Relaxed crystal structures

Mg4Pt2GaGe (P-6m2), relaxed in r2SCAN:
{"group": "P-6m2", "cell": {"a": 4.367, "c": 8.551}, "sites": [["Mg", "2g", 0, 0, 0.3301], ["Mg", "2h", "1/3", "2/3", 0.1635], ["Pt", "1a", 0, 0, 0], ["Pt", "1d", "1/3", "2/3", 0.5], ["Ga", "1e", "2/3", "1/3", 0], ["Ge", "1f", "2/3", "1/3", 0.5]]}

Mg4Pt2GaGe (P4/mmm), relaxed in r2SCAN:
{"group": "P4/mmm", "cell": {"a": 4.093, "c": 7.89}, "sites": [["Mg", "4i", 0, 0.5, 0.2511], ["Pt", "1b", 0, 0, 0.5], ["Pt", "1c", 0.5, 0.5, 0], ["Ga", "1a", 0, 0, 0], ["Ge", "1d", 0.5, 0.5, 0.5]]}

Mg4Pt2GaGe (P-4m2), relaxed in r2SCAN:
{"group": "P-4m2", "cell": {"a": 4.124, "c": 7.685}, "sites": [["Mg", "1b", 0.5, 0.5, 0], ["Mg", "1d", 0, 0, 0.5], ["Mg", "2g", 0, 0.5, 0.7502], ["Pt", "2g", 0, 0.5, 0.2408], ["Ga", "1a", 0, 0, 0], ["Ge", "1c", 0.5, 0.5, 0.5]]}

Sc2Pt4GaGe (Amm2), relaxed in r2SCAN:
{"group": "Amm2", "cell": {"a": 7.178, "b": 3.531, "c": 10.458}, "sites": [["Sc", "2a", 0, 0, 0], ["Sc", "2b", 0.5, 0, 0.0726], ["Pt", "4c", 0.2022, 0, 0.6658], ["Pt", "4c", 0.2994, 0, 0.4075], ["Ga", "2a", 0, 0, 0.2788], ["Ge", "2b", 0.5, 0, 0.7942]]}

Sc2Pt4GaGe (P4/mmm), relaxed in r2SCAN:
{"group": "P4/mmm", "cell": {"a": 4.052, "c": 7.802}, "sites": [["Pt", "4i", 0, 0.5, 0.2391], ["Sc", "1b", 0, 0, 0.5], ["Sc", "1c", 0.5, 0.5, 0], ["Ga", "1a", 0, 0, 0], ["Ge", "1d", 0.5, 0.5, 0.5]]}

La4GeSbTe2 (P2/m), relaxed in r2SCAN:
{"group": "P2/m", "cell": {"a": 7.924, "b": 4.559, "c": 7.958, "beta": 109.26}, "sites": [["La", "2m", 0.2447, 0, 0.7661], ["La", "2n", 0.2335, 0.5, 0.2287], ["Ge", "1a", 0, 0, 0], ["Sb", "1e", 0.5, 0.5, 0], ["Te", "1f", 0, 0.5, 0.5], ["Te", "1g", 0.5, 0, 0.5]]}

La4GeSbTe2 (P2/m), relaxed in PBEsol:
{"group": "P2/m", "cell": {"a": 7.804, "b": 4.49, "c": 7.808, "beta": 109.33}, "sites": [["La", "2m", 0.2449, 0, 0.7634], ["La", "2n", 0.2352, 0.5, 0.2314], ["Ge", "1a", 0, 0, 0], ["Sb", "1e", 0.5, 0.5, 0], ["Te", "1f", 0, 0.5, 0.5], ["Te", "1g", 0.5, 0, 0.5]]}

La4GeAsTe2 (P2/m), relaxed in r2SCAN:
{"group": "P2/m", "cell": {"a": 7.749, "b": 4.478, "c": 7.912, "beta": 109.02}, "sites": [["La", "2m", 0.2567, 0, 0.7765], ["La", "2n", 0.2394, 0.5, 0.2243], ["Ge", "1a", 0, 0, 0], ["As", "1e", 0.5, 0.5, 0], ["Te", "1f", 0, 0.5, 0.5], ["Te", "1g", 0.5, 0, 0.5]]}

La4GeAsTe2 (R-3m), relaxed in r2SCAN:
{"group": "R-3m", "cell": {"a": 4.479, "c": 44.904}, "sites": [["La", "6c", 0, 0, 0.3705], ["La", "6c", 0, 0, 0.1295], ["Ge", "3a", 0, 0, 0], ["As", "3b", 0, 0, 0.5], ["Te", "6c", 0, 0, 0.2492]]}
